Relaxed structures from a DFT study of these cases:
- dimethylbis(methylcyclopentadienyl)hafnium adsorbed on amorphous Ta2O5 with 4.7 OH per nm²
- the reaction O-H* + Hf(MeCp)2Me2 → O-Hf(MeCp)2Me* + CH4 (Hf(MeCp)2Me2 = dimethylbis(methylcyclopentadienyl)hafnium) on amorphous Ta2O5 with 4.7 OH per nm²
- the reaction O-H* + Hf(MeCp)2Me2 → O-Hf(MeCp)Me2* + MeCpH (Hf(MeCp)2Me2 = dimethylbis(methylcyclopentadienyl)hafnium) on amorphous Ta2O5 with 4.7 OH per nm²
- the reaction Hf(MeCp)2Me2 → Hf(MeCp)2Me* + Me* (Hf(MeCp)2Me2 = dimethylbis(methylcyclopentadienyl)hafnium) on amorphous Ta2O5 with 4.7 OH per nm²

They can include metastable forms and reference structures, such as a clean host or a free molecule. Learned potentials proposed many of the starting structures, and made any amorphous part.

A slab (C14H32HfO66Ta24), relaxed in r2SCAN+rVV10 with the first 49 atoms held:
137
Lattice="11.1278 0 0 -0.443 11.4116 0 0 0 35" pbc="T T F"
H 3.724 9.519 6
H 2.882 7.387 6.176
O 2.842 9.295 6.318
O 2.924 6.495 6.567
H 0.595 9.244 6.573
H 1.854 0.684 7.546
O 0.745 9.534 7.479
H 6.773 5.905 7.679
O 9.882 7.999 7.74
O 7.698 6.181 7.752
O 4.599 10.292 7.785
O 2.536 0.328 8.125
O 4.84 5.154 8.054
Ta 2.679 9.712 8.248
Ta 3.183 6.081 8.387
O 7.596 0.341 8.471
O 9.711 10.951 8.577
H 5.228 4.592 8.747
O 1.61 5.16 8.701
O 10.525 2.332 8.774
O 10.202 5.142 8.752
Ta 9.133 6.652 8.841
O 3.209 7.957 8.753
Ta 5.841 0.005 9.033
O 1.934 2.64 8.963
Ta 10.502 9.309 9.037
O 4.866 1.625 9.154
Ta 9.224 1.087 9.33
Ta 0.372 3.85 9.551
O 7.918 2.576 9.663
O 1.227 9.526 9.707
Ta 3.028 1.444 9.814
O 8.508 8.423 9.819
O 3.427 10.754 9.916
O -0.254 7.551 10.128
O 3.652 5.792 10.381
O 8.093 5.994 10.474
O 5.946 4.169 10.618
O 5.814 10.594 10.649
Ta 7.89 4.029 10.814
O 9.86 3.814 10.904
O 9.649 0.663 11.041
O 5.704 8.032 10.97
O 10.435 9.963 11.014
O 1.763 1.004 11.234
O 3.557 2.826 11.165
O 1.224 3.877 11.188
Ta 7.494 7.897 11.373
O 2.809 8.551 11.393
Ta 4.314 4.603 11.553
Ta 0.813 8.42 11.571
Ta 4.343 9.554 11.58
Ta -0.206 11.397 12.221
O 7.686 9.402 12.489
O -0.061 2.029 12.568
O 7.994 3.539 12.596
O 1.345 6.832 12.552
O 3.743 11.133 12.604
Ta 1.941 2.718 12.71
O 10.247 8.062 12.741
O 1.017 9.976 12.707
O 2.902 4.633 12.933
O 5.393 5.438 12.914
Ta 10.011 3.583 12.991
O 9.979 5.42 13.004
O 7.706 6.825 13.026
O 4.849 8.88 13.271
O 1.644 0.881 13.716
O 3.577 2.319 13.674
O 9.774 10.983 13.695
O 0.778 3.914 13.846
Ta 1.737 5.792 14.126
Ta 9.657 7.011 14.121
O 7.532 0.289 14.18
Ta 3.497 0.446 14.186
Ta 8.185 10.158 14.178
Ta 6.542 5.846 14.327
O 2.974 7.219 14.651
O 9.378 3.141 14.774
O 0.138 6.556 14.994
Ta 4.208 8.548 15.048
O 8.745 8.488 15.023
O 3.122 10.069 15.038
O 5.111 0.868 15.234
O 8.375 5.662 15.171
O 6.38 4.205 15.325
O 5.649 7.05 15.33
O 6.179 9.648 15.332
O 2.454 4.916 15.715
Ta 6.747 0.42 15.965
H 1.725 0.478 16.025
Ta 8.114 3.788 15.999
H 0.556 2.984 16.055
H 3.281 5.145 16.143
H 6.512 9.112 16.065
H 2.731 2 16.204
O 8.271 10.899 16.195
H 1.298 9.435 16.44
H -0.367 10.015 16.442
O 7.456 2.071 16.549
C 2.497 1.006 16.59
H 3.363 0.4 16.84
H 8.454 10.247 16.878
O 4.292 8.638 17.048
C 0.388 9.494 17.036
H 9.906 1.226 17.068
C 0.248 2.91 17.086
H 0.032 8.472 17.195
H 4.666 7.876 17.5
C 10.436 1.99 17.619
H 5.195 10.194 17.618
O 5.705 11.027 17.589
O 8.544 4.468 17.699
H 1.471 4.482 18.044
C 0.731 3.704 18.144
H 9.194 4.073 18.299
C 0.64 10.169 18.345
H 2.848 10.066 18.526
Hf 1.439 1.282 18.574
C 10.326 2.255 19.015
C 1.903 10.357 18.965
H 9.728 10.704 19.051
H 3.343 3.286 19.186
C -0.334 10.687 19.229
C 0.082 3.315 19.344
H 4.019 1.69 19.535
C 3.121 2.311 19.632
H 9.681 1.737 19.71
C 1.707 10.961 20.226
C 0.32 11.181 20.389
H 2.964 2.472 20.704
C 0.262 3.942 20.688
H 1.267 4.347 20.799
H 10.684 4.766 20.827
H 2.479 11.233 20.927
H 0.284 0.219 21.247
H 0.09 3.225 21.493

A slab (C14H32HfO66Ta24), relaxed in r2SCAN+rVV10 with the first 49 atoms held:
137
Lattice="11.1278 0 0 -0.443 11.4116 0 0 0 35" pbc="T T F"
H 3.724 9.519 6
H 2.882 7.387 6.176
O 2.842 9.295 6.318
O 2.924 6.495 6.567
H 0.595 9.244 6.573
H 1.854 0.684 7.546
O 0.745 9.534 7.479
H 6.773 5.905 7.679
O 9.882 7.999 7.74
O 7.698 6.181 7.752
O 4.599 10.292 7.785
O 2.536 0.328 8.125
O 4.84 5.154 8.054
Ta 2.679 9.712 8.248
Ta 3.183 6.081 8.387
O 7.596 0.341 8.471
O 9.711 10.951 8.577
H 5.228 4.592 8.747
O 1.61 5.16 8.701
O 10.525 2.332 8.774
O 10.202 5.142 8.752
Ta 9.133 6.652 8.841
O 3.209 7.957 8.753
Ta 5.841 0.005 9.033
O 1.934 2.64 8.963
Ta 10.502 9.309 9.037
O 4.866 1.625 9.154
Ta 9.224 1.087 9.33
Ta 0.372 3.85 9.551
O 7.918 2.576 9.663
O 1.227 9.526 9.707
Ta 3.028 1.444 9.814
O 8.508 8.423 9.819
O 3.427 10.754 9.916
O -0.254 7.551 10.128
O 3.652 5.792 10.381
O 8.093 5.994 10.474
O 5.946 4.169 10.618
O 5.814 10.594 10.649
Ta 7.89 4.029 10.814
O 9.86 3.814 10.904
O 9.649 0.663 11.041
O 5.704 8.032 10.97
O 10.435 9.963 11.014
O 1.763 1.004 11.234
O 3.557 2.826 11.165
O 1.224 3.877 11.188
Ta 7.494 7.897 11.373
O 2.809 8.551 11.393
Ta 0.813 8.423 11.545
Ta 4.327 4.612 11.552
Ta 4.379 9.514 11.607
Ta -0.213 11.401 12.221
O 1.212 6.749 12.391
O 7.709 9.399 12.47
O 3.763 11.216 12.49
O -0.04 2.03 12.562
O 8.014 3.509 12.587
Ta 1.951 2.719 12.713
O 10.209 8.1 12.716
O 0.989 9.984 12.73
O 2.92 4.599 12.947
O 5.374 5.51 12.893
Ta 10.046 3.598 12.968
O 9.962 5.433 12.993
O 7.696 6.819 13
O 4.833 9.022 13.338
O 3.561 2.288 13.684
O 9.68 11.117 13.69
O 1.62 0.875 13.778
O 0.798 3.922 13.85
Ta 1.757 5.85 14.016
Ta 3.476 0.37 14.064
Ta 9.66 7.022 14.084
O 3.057 7.2 14.155
Ta 8.185 10.149 14.173
O 6.674 11.267 14.231
Ta 6.486 5.962 14.328
O 9.408 3.172 14.747
O 0.159 6.666 14.919
O 8.664 8.474 14.965
O 2.878 10.073 14.999
Ta 3.988 8.538 15.131
O 8.334 5.685 15.169
O 6.292 4.294 15.273
O 5.654 7.259 15.259
O 4.825 0.792 15.433
O 2.418 5.35 15.791
Ta 8.026 3.769 15.864
H 0.659 10.531 15.902
H 10.894 1.445 15.971
H 2.004 2.436 16.027
Ta 6.521 0.339 16.068
O 7.389 2.025 16.237
O 5.361 9.708 16.158
O 7.896 10.677 16.182
H 2.164 4.614 16.364
H 6.014 9.144 16.589
C 10.88 0.686 16.739
H 2.989 6.839 16.677
O 3.316 7.765 16.727
C 0.009 10.872 16.696
H 8.459 10.492 16.946
C 2.122 2.636 17.083
H 4.191 1.936 17.51
H 0.148 3.531 17.648
O 8.643 4.197 17.602
H 10.559 8.016 17.732
H 1.115 8.522 17.689
H 3.142 10.696 17.702
C 3.275 2.382 17.863
C 1.143 3.223 17.936
C -0.3 10.127 17.865
O 6.247 0.225 17.958
C 10.161 0.736 17.956
H 8.779 5.081 17.953
C 0.148 8.732 18.149
H 9.526 1.543 18.295
H 5.178 11.041 18.387
Hf 1.386 0.866 18.61
C 9.948 10.921 18.643
C 2.675 10.859 18.679
H 2.398 9.876 19.07
C 3.021 2.786 19.19
C 1.701 3.302 19.232
H 0.224 8.543 19.221
H 3.418 11.295 19.36
H 9.54 10.653 19.606
H 4.825 2.056 20.076
H 1.203 3.678 20.114
C 4.003 2.733 20.312
H 4.433 3.724 20.485
C 0.91 0.786 20.797
H -0.039 1.269 21.056
H 0.381 11.15 21.108
H 3.543 2.411 21.247
H 1.683 1.246 21.42

A slab (C14H32HfO66Ta24), relaxed in r2SCAN+rVV10 with the first 49 atoms held:
137
Lattice="11.1278 0 0 -0.443 11.4116 0 0 0 35" pbc="T T F"
H 3.724 9.519 6
H 2.882 7.387 6.176
O 2.842 9.295 6.318
O 2.924 6.495 6.567
H 0.595 9.244 6.573
H 1.854 0.684 7.546
O 0.745 9.534 7.479
H 6.773 5.905 7.679
O 9.882 7.999 7.74
O 7.698 6.181 7.752
O 4.599 10.292 7.785
O 2.536 0.328 8.125
O 4.84 5.154 8.054
Ta 2.679 9.712 8.248
Ta 3.183 6.081 8.387
O 7.596 0.341 8.471
O 9.711 10.951 8.577
H 5.228 4.592 8.747
O 1.61 5.16 8.701
O 10.525 2.332 8.774
O 10.202 5.142 8.752
Ta 9.133 6.652 8.841
O 3.209 7.957 8.753
Ta 5.841 0.005 9.033
O 1.934 2.64 8.963
Ta 10.502 9.309 9.037
O 4.866 1.625 9.154
Ta 9.224 1.087 9.33
Ta 0.372 3.85 9.551
O 7.918 2.576 9.663
O 1.227 9.526 9.707
Ta 3.028 1.444 9.814
O 8.508 8.423 9.819
O 3.427 10.754 9.916
O -0.254 7.551 10.128
O 3.652 5.792 10.381
O 8.093 5.994 10.474
O 5.946 4.169 10.618
O 5.814 10.594 10.649
Ta 7.89 4.029 10.814
O 9.86 3.814 10.904
O 9.649 0.663 11.041
O 5.704 8.032 10.97
O 10.435 9.963 11.014
O 1.763 1.004 11.234
O 3.557 2.826 11.165
O 1.224 3.877 11.188
Ta 7.494 7.897 11.373
O 2.809 8.551 11.393
Ta 4.321 4.61 11.555
Ta 0.808 8.419 11.56
Ta 4.365 9.538 11.61
Ta -0.203 11.405 12.209
O 1.247 6.792 12.472
O 7.715 9.409 12.46
O -0.057 2.034 12.551
O 8.003 3.509 12.59
O 3.721 11.177 12.554
Ta 1.953 2.703 12.708
O 10.194 8.093 12.718
O 0.989 9.975 12.723
O 5.371 5.488 12.902
Ta 10.021 3.581 12.981
O 2.915 4.59 12.955
O 9.977 5.422 12.984
O 7.686 6.815 12.994
O 4.886 9.021 13.341
O 1.603 0.869 13.729
O 3.563 2.272 13.671
O 9.745 11.092 13.711
O 0.784 3.91 13.841
Ta 3.43 0.37 14.135
Ta 1.704 5.772 14.059
Ta 9.646 7.002 14.085
Ta 8.24 10.136 14.148
O 6.807 11.357 14.217
Ta 6.495 5.931 14.33
O 3.055 7.144 14.262
O 9.391 3.177 14.771
O 0.129 6.646 14.942
O 2.925 10.01 14.949
O 8.664 8.463 14.975
O 8.335 5.665 15.131
Ta 4.038 8.487 15.063
O 6.279 4.293 15.325
O 5.691 7.241 15.27
O 4.901 0.788 15.401
O 2.303 5.243 15.816
H 0.205 9.655 15.808
Ta 8.021 3.775 15.909
Ta 6.575 0.311 16.025
O 5.427 9.729 16.121
O 8.042 10.706 16.168
O 7.41 2.006 16.265
H 0.463 3.308 16.304
H 2.686 5.901 16.416
C 0.878 2.33 16.481
H 3.046 2.771 16.487
H 10.216 1.011 16.579
C 0.163 1.122 16.628
C 2.252 2.05 16.595
H 5.963 9.181 16.704
C 1.079 0.063 16.808
C 2.38 0.638 16.809
O 3.439 7.861 16.823
C 0.337 10.016 16.834
H 8.342 10.131 16.878
H 3.292 0.101 17.016
H 1.157 9.44 17.264
H 10.557 9.789 17.396
H 4.925 2.691 17.642
O 8.464 4.295 17.642
H 3.588 8.285 17.669
H 4.079 4.212 17.931
O 6.425 0.095 17.961
H 9.173 4.028 18.258
C 4.565 3.366 18.42
H 6.88 0.698 18.554
H -0.101 4.021 18.609
Hf 1.4 1.615 18.838
H 9.99 2.56 18.802
H 5.443 3.751 18.949
C 10.866 3.102 19.183
H 10.003 11.168 19.198
H 4.363 0.561 19.283
C 3.657 2.668 19.382
C 3.711 1.293 19.74
H 0.342 10.346 19.718
C -0.177 11.31 19.733
C 2.692 3.276 20.22
H 10.689 3.366 20.228
H 2.397 4.315 20.183
H 0.027 0.116 20.78
C 2.818 1.074 20.817
C 2.182 2.298 21.108
H 2.631 0.13 21.306
H 1.415 2.454 21.851

A slab (C14H32HfO66Ta24), relaxed in r2SCAN+rVV10 with the first 49 atoms held:
137
Lattice="11.1278 0 0 -0.443 11.4116 0 0 0 35" pbc="T T F"
H 3.724 9.519 6
H 2.882 7.387 6.176
O 2.842 9.295 6.318
O 2.924 6.495 6.567
H 0.595 9.244 6.573
H 1.854 0.684 7.546
O 0.745 9.534 7.479
H 6.773 5.905 7.679
O 9.882 7.999 7.74
O 7.698 6.181 7.752
O 4.599 10.292 7.785
O 2.536 0.328 8.125
O 4.84 5.154 8.054
Ta 2.679 9.712 8.248
Ta 3.183 6.081 8.387
O 7.596 0.341 8.471
O 9.711 10.951 8.577
H 5.228 4.592 8.747
O 1.61 5.16 8.701
O 10.525 2.332 8.774
O 10.202 5.142 8.752
Ta 9.133 6.652 8.841
O 3.209 7.957 8.753
Ta 5.841 0.005 9.033
O 1.934 2.64 8.963
Ta 10.502 9.309 9.037
O 4.866 1.625 9.154
Ta 9.224 1.087 9.33
Ta 0.372 3.85 9.551
O 7.918 2.576 9.663
O 1.227 9.526 9.707
Ta 3.028 1.444 9.814
O 8.508 8.423 9.819
O 3.427 10.754 9.916
O -0.254 7.551 10.128
O 3.652 5.792 10.381
O 8.093 5.994 10.474
O 5.946 4.169 10.618
O 5.814 10.594 10.649
Ta 7.89 4.029 10.814
O 9.86 3.814 10.904
O 9.649 0.663 11.041
O 5.704 8.032 10.97
O 10.435 9.963 11.014
O 1.763 1.004 11.234
O 3.557 2.826 11.165
O 1.224 3.877 11.188
Ta 7.494 7.897 11.373
O 2.809 8.551 11.393
Ta 4.322 4.606 11.55
Ta 0.819 8.415 11.556
Ta 4.359 9.555 11.623
Ta -0.194 11.405 12.204
O 1.265 6.751 12.429
O -0.07 2.03 12.542
O 7.751 9.397 12.468
O 7.994 3.525 12.589
O 3.72 11.191 12.576
Ta 1.936 2.714 12.709
O 1.006 9.981 12.708
O 10.262 8.097 12.777
O 2.911 4.614 12.94
O 5.388 5.464 12.907
Ta 10.024 3.582 12.978
O 9.977 5.431 12.979
O 7.721 6.823 13.004
O 4.89 9.023 13.344
O 1.605 0.884 13.711
O 3.529 2.324 13.725
O 9.768 11.09 13.724
O 0.768 3.908 13.826
Ta 1.741 5.813 14.051
Ta 9.682 6.979 14.106
Ta 3.443 0.408 14.169
Ta 8.277 10.112 14.162
O 6.821 11.305 14.221
Ta 6.524 5.924 14.319
O 2.991 7.236 14.308
O 9.37 3.163 14.746
O 0.173 6.566 14.985
O 8.7 8.442 14.994
O 2.943 10.049 14.974
Ta 4.067 8.535 15.102
O 8.363 5.663 15.151
O 5.679 7.217 15.228
O 4.974 0.837 15.338
O 6.308 4.291 15.34
H 3.302 4.518 15.718
O 2.504 5.057 15.702
Ta 8.045 3.781 15.935
Ta 6.611 0.321 16.015
H 1.604 0.404 16.047
H 0.3 2.648 16.046
O 5.442 9.758 16.166
O 8.1 10.71 16.183
H 2.612 1.899 16.264
O 7.426 2.015 16.301
H 1.168 9.379 16.519
H 10.623 9.943 16.582
C 2.355 0.912 16.656
H 3.223 0.291 16.856
O 3.548 7.959 16.879
H 8.263 10.038 16.852
H 3.198 7.067 16.998
C 0.072 2.696 17.099
C 0.276 9.424 17.142
H 5.525 9.431 17.071
H -0.063 8.396 17.303
H 9.7 1.067 17.363
O 8.442 4.339 17.682
C 10.295 1.859 17.796
H 1.402 4.326 17.781
O 6.419 0.064 17.953
C 0.653 3.586 18.025
H 9.103 3.934 18.265
C 0.558 10.093 18.448
H 6.689 0.78 18.534
Hf 1.354 1.202 18.65
H 2.77 9.991 18.583
C 1.834 10.283 19.038
C 10.305 2.268 19.163
H 3.277 3.219 19.179
H 9.66 10.622 19.198
C 0.099 3.34 19.306
C -0.398 10.611 19.353
H 3.954 1.619 19.518
C 3.065 2.25 19.643
H 9.72 1.835 19.962
C 1.666 10.894 20.299
H 1.402 4.505 20.54
C 0.281 11.112 20.495
C 0.39 4.103 20.556
H 2.95 2.422 20.718
H 10.829 4.946 20.659
H 2.453 11.17 20.982
H 0.266 0.151 21.363
H 0.283 3.479 21.444

A slab (C14H32HfO66Ta24), relaxed in r2SCAN+rVV10 with the first 49 atoms held:
137
Lattice="11.1278 0 0 -0.443 11.4116 0 0 0 35" pbc="T T F"
H 3.724 9.519 6
H 2.882 7.387 6.176
O 2.842 9.295 6.318
O 2.924 6.495 6.567
H 0.595 9.244 6.573
H 1.854 0.684 7.546
O 0.745 9.534 7.479
H 6.773 5.905 7.679
O 9.882 7.999 7.74
O 7.698 6.181 7.752
O 4.599 10.292 7.785
O 2.536 0.328 8.125
O 4.84 5.154 8.054
Ta 2.679 9.712 8.248
Ta 3.183 6.081 8.387
O 7.596 0.341 8.471
O 9.711 10.951 8.577
H 5.228 4.592 8.747
O 1.61 5.16 8.701
O 10.525 2.332 8.774
O 10.202 5.142 8.752
Ta 9.133 6.652 8.841
O 3.209 7.957 8.753
Ta 5.841 0.005 9.033
O 1.934 2.64 8.963
Ta 10.502 9.309 9.037
O 4.866 1.625 9.154
Ta 9.224 1.087 9.33
Ta 0.372 3.85 9.551
O 7.918 2.576 9.663
O 1.227 9.526 9.707
Ta 3.028 1.444 9.814
O 8.508 8.423 9.819
O 3.427 10.754 9.916
O -0.254 7.551 10.128
O 3.652 5.792 10.381
O 8.093 5.994 10.474
O 5.946 4.169 10.618
O 5.814 10.594 10.649
Ta 7.89 4.029 10.814
O 9.86 3.814 10.904
O 9.649 0.663 11.041
O 5.704 8.032 10.97
O 10.435 9.963 11.014
O 1.763 1.004 11.234
O 3.557 2.826 11.165
O 1.224 3.877 11.188
Ta 7.494 7.897 11.373
O 2.809 8.551 11.393
Ta 0.812 8.423 11.545
Ta 4.327 4.612 11.552
Ta 4.379 9.514 11.607
Ta -0.213 11.401 12.22
O 1.212 6.75 12.392
O 7.709 9.4 12.47
O 3.764 11.217 12.492
O -0.039 2.029 12.563
O 8.014 3.509 12.586
Ta 1.952 2.719 12.713
O 10.208 8.1 12.714
O 0.988 9.983 12.73
O 2.919 4.598 12.947
O 5.375 5.508 12.894
Ta 10.047 3.597 12.966
O 9.962 5.432 12.994
O 7.696 6.819 13
O 4.833 9.021 13.338
O 3.564 2.29 13.685
O 9.681 11.117 13.689
O 1.623 0.874 13.779
O 0.798 3.922 13.85
Ta 1.757 5.85 14.016
Ta 3.479 0.372 14.065
Ta 9.66 7.023 14.083
O 3.061 7.195 14.157
Ta 8.185 10.15 14.173
O 6.674 11.269 14.232
Ta 6.487 5.96 14.329
O 9.406 3.169 14.743
O 0.159 6.669 14.918
O 8.665 8.475 14.965
O 2.881 10.073 14.998
Ta 3.99 8.537 15.131
O 8.336 5.684 15.168
O 6.294 4.294 15.276
O 5.656 7.259 15.26
O 4.827 0.793 15.437
O 2.407 5.35 15.796
Ta 8.03 3.768 15.864
H 0.664 10.54 15.888
H 10.939 1.476 15.97
Ta 6.524 0.34 16.069
H 2.045 2.468 16.081
O 7.389 2.026 16.244
O 5.365 9.707 16.157
O 7.901 10.682 16.18
H 2.142 4.629 16.381
H 6.021 9.142 16.582
C 10.904 0.709 16.73
H 2.984 6.839 16.674
O 3.314 7.765 16.726
C 0.012 10.884 16.68
H 8.468 10.498 16.944
C 2.16 2.637 17.143
H 4.215 1.896 17.558
O 8.663 4.199 17.597
H 0.195 3.541 17.727
H 10.498 8.029 17.67
H 1.064 8.502 17.654
H 3.144 10.672 17.693
C -0.321 10.131 17.836
C 10.173 0.757 17.939
C 3.305 2.346 17.919
H 8.814 5.085 17.936
O 6.251 0.219 17.96
C 1.186 3.213 18.009
C 0.097 8.723 18.106
H 9.547 1.57 18.281
H 5.194 11.02 18.386
Hf 1.394 0.836 18.622
C 9.932 10.931 18.614
C 2.668 10.811 18.67
H 2.384 9.818 19.029
H 0.157 8.518 19.176
C 3.052 2.714 19.257
C 1.739 3.247 19.309
H 3.408 11.222 19.369
H 9.509 10.659 19.57
H 4.872 1.979 20.102
H 1.242 3.606 20.199
C 4.027 2.61 20.381
H 4.422 3.597 20.635
C 0.898 0.711 20.803
H -0.046 1.203 21.063
H 0.349 11.069 21.088
H 3.572 2.201 21.285
H 1.672 1.143 21.445

A slab (C14H32HfO66Ta24), relaxed in r2SCAN+rVV10 with the first 49 atoms held:
137
Lattice="11.1278 0 0 -0.443 11.4116 0 0 0 35" pbc="T T F"
H 3.724 9.519 6
H 2.882 7.387 6.176
O 2.842 9.295 6.318
O 2.924 6.495 6.567
H 0.595 9.244 6.573
H 1.854 0.684 7.546
O 0.745 9.534 7.479
H 6.773 5.905 7.679
O 9.882 7.999 7.74
O 7.698 6.181 7.752
O 4.599 10.292 7.785
O 2.536 0.328 8.125
O 4.84 5.154 8.054
Ta 2.679 9.712 8.248
Ta 3.183 6.081 8.387
O 7.596 0.341 8.471
O 9.711 10.951 8.577
H 5.228 4.592 8.747
O 1.61 5.16 8.701
O 10.525 2.332 8.774
O 10.202 5.142 8.752
Ta 9.133 6.652 8.841
O 3.209 7.957 8.753
Ta 5.841 0.005 9.033
O 1.934 2.64 8.963
Ta 10.502 9.309 9.037
O 4.866 1.625 9.154
Ta 9.224 1.087 9.33
Ta 0.372 3.85 9.551
O 7.918 2.576 9.663
O 1.227 9.526 9.707
Ta 3.028 1.444 9.814
O 8.508 8.423 9.819
O 3.427 10.754 9.916
O -0.254 7.551 10.128
O 3.652 5.792 10.381
O 8.093 5.994 10.474
O 5.946 4.169 10.618
O 5.814 10.594 10.649
Ta 7.89 4.029 10.814
O 9.86 3.814 10.904
O 9.649 0.663 11.041
O 5.704 8.032 10.97
O 10.435 9.963 11.014
O 1.763 1.004 11.234
O 3.557 2.826 11.165
O 1.224 3.877 11.188
Ta 7.494 7.897 11.373
O 2.809 8.551 11.393
Ta 4.323 4.598 11.548
Ta 0.813 8.433 11.558
Ta 4.355 9.544 11.575
Ta -0.211 11.403 12.226
O 1.355 6.811 12.54
O 7.682 9.391 12.494
O 3.783 11.203 12.544
O -0.075 2.023 12.59
O 7.966 3.512 12.583
Ta 1.911 2.728 12.703
O 10.267 8.044 12.734
O 1.013 9.972 12.7
O 5.407 5.428 12.906
Ta 9.966 3.563 13.044
O 2.913 4.654 12.956
O 9.917 5.405 13.033
O 7.71 6.829 13.032
O 4.806 8.95 13.298
O 1.655 0.86 13.704
O 3.544 2.361 13.688
O 9.744 10.991 13.677
O 0.76 3.943 13.809
Ta 3.518 0.445 14.115
Ta 1.774 5.834 14.103
Ta 9.647 7.013 14.114
O 7.444 0.249 14.167
Ta 8.166 10.172 14.19
Ta 6.537 5.86 14.331
O 2.943 7.24 14.734
O 9.32 3.175 14.79
O 0.163 6.56 14.963
O 8.744 8.498 15.008
O 3.024 10.123 14.997
Ta 4.167 8.605 15.104
O 8.364 5.712 15.241
O 5.036 0.859 15.31
O 6.389 4.203 15.316
O 5.607 7.084 15.253
H 2.892 3.926 15.37
O 6.11 9.649 15.409
H 1.577 2.276 15.659
O 2.481 4.73 15.721
Ta 6.723 0.433 15.981
H 10.743 4.733 16.019
Ta 8.073 3.853 16.103
H 6.43 9.136 16.164
O 8.245 10.928 16.161
H 3.247 2.069 16.285
O 7.467 2.077 16.517
C 2.187 2.157 16.553
H 10.748 2.158 16.799
H 8.497 10.357 16.891
H 1.875 1.233 17.045
C 10.7 4.379 17.034
H 1.771 6.843 17.124
O 4.275 8.738 17.052
H 10.843 7.182 17.333
C 10.771 3.017 17.449
H 3.417 6.311 17.465
H 3.721 8.104 17.543
O 5.764 11.086 17.648
H 5.222 10.28 17.737
C 2.389 6.292 17.834
H 4.958 2.855 17.899
Hf 1.933 4.018 17.943
O 7.901 4.474 17.878
H 3.628 0.451 18.165
C 10.771 5.214 18.187
C 10.502 6.68 18.236
H 9.423 6.846 18.317
H 8.564 4.503 18.577
C 4.239 3.139 18.655
C 10.92 3.006 18.845
H 2.343 6.791 18.81
H 4.651 5.298 18.931
C 3.264 0.777 19.139
H -0.144 7.147 19.095
C 4.08 4.425 19.2
H 2.254 0.386 19.28
C 3.312 2.261 19.282
C 10.922 4.357 19.299
H 10.996 2.126 19.464
H 3.908 0.315 19.894
C 3.018 4.375 20.137
C 2.567 3.034 20.196
H -0.124 4.679 20.327
H 2.648 5.202 20.723
H 1.792 2.656 20.846

A slab (H12O66Ta24), relaxed in r2SCAN+rVV10 with the first 49 atoms held:
102
Lattice="11.1278 0 0 -0.443 11.4116 0 0 0 35" pbc="T T F"
H 3.724 9.519 6
H 2.882 7.387 6.176
O 2.842 9.295 6.318
O 2.924 6.495 6.567
H 0.595 9.244 6.573
H 1.854 0.684 7.546
O 0.745 9.534 7.479
H 6.773 5.905 7.679
O 9.882 7.999 7.74
O 7.698 6.181 7.752
O 4.599 10.292 7.785
O 2.536 0.328 8.125
O 4.84 5.154 8.054
Ta 2.679 9.712 8.248
Ta 3.183 6.081 8.387
O 7.596 0.341 8.471
O 9.711 10.951 8.577
H 5.228 4.592 8.747
O 1.61 5.16 8.701
O 10.525 2.332 8.774
O 10.202 5.142 8.752
Ta 9.133 6.652 8.841
O 3.209 7.957 8.753
Ta 5.841 0.005 9.033
O 1.934 2.64 8.963
Ta 10.502 9.309 9.037
O 4.866 1.625 9.154
Ta 9.224 1.087 9.33
Ta 0.372 3.85 9.551
O 7.918 2.576 9.663
O 1.227 9.526 9.707
Ta 3.028 1.444 9.814
O 8.508 8.423 9.819
O 3.427 10.754 9.916
O -0.254 7.551 10.128
O 3.652 5.792 10.381
O 8.093 5.994 10.474
O 5.946 4.169 10.618
O 5.814 10.594 10.649
Ta 7.89 4.029 10.814
O 9.86 3.814 10.904
O 9.649 0.663 11.041
O 5.704 8.032 10.97
O 10.435 9.963 11.014
O 1.763 1.004 11.234
O 3.557 2.826 11.165
O 1.224 3.877 11.188
Ta 7.494 7.897 11.373
O 2.809 8.551 11.393
Ta 4.312 4.605 11.554
Ta 0.809 8.417 11.57
Ta 4.363 9.517 11.556
Ta -0.213 11.394 12.226
O 1.324 6.832 12.538
O 7.661 9.402 12.488
O 3.804 11.181 12.513
O -0.044 2.023 12.582
O 7.997 3.513 12.587
Ta 1.943 2.731 12.72
O 10.224 8.061 12.725
O 1.016 9.982 12.71
O 2.9 4.635 12.943
O 5.376 5.489 12.891
Ta 10.015 3.586 12.985
O 9.934 5.419 13.023
O 7.689 6.832 13.027
O 4.814 8.923 13.282
O 3.595 2.319 13.648
O 9.716 11.003 13.663
O 1.667 0.881 13.77
O 0.767 3.934 13.83
Ta 3.53 0.421 14.066
Ta 1.716 5.799 14.132
Ta 9.628 7.035 14.117
O 7.398 0.278 14.163
Ta 8.131 10.194 14.182
Ta 6.494 5.89 14.33
O 2.931 7.261 14.629
O 9.376 3.137 14.769
O 0.112 6.584 14.97
O 8.701 8.518 14.997
O 3.034 10.127 15.034
Ta 4.135 8.596 15.068
O 8.33 5.683 15.193
O 4.966 0.859 15.341
O 6.328 4.222 15.263
O 5.583 7.089 15.321
O 6.102 9.673 15.373
O 2.394 4.977 15.732
Ta 8.071 3.79 15.932
Ta 6.667 0.434 15.973
H 6.428 9.159 16.123
O 8.207 10.966 16.15
H 3.096 5.243 16.326
O 7.394 2.102 16.518
H 8.493 10.414 16.883
O 4.2 8.646 17.044
H 4.566 7.893 17.516
O 8.647 4.364 17.64
O 5.719 11.06 17.63
H 5.144 10.278 17.707
H 8.758 3.806 18.413
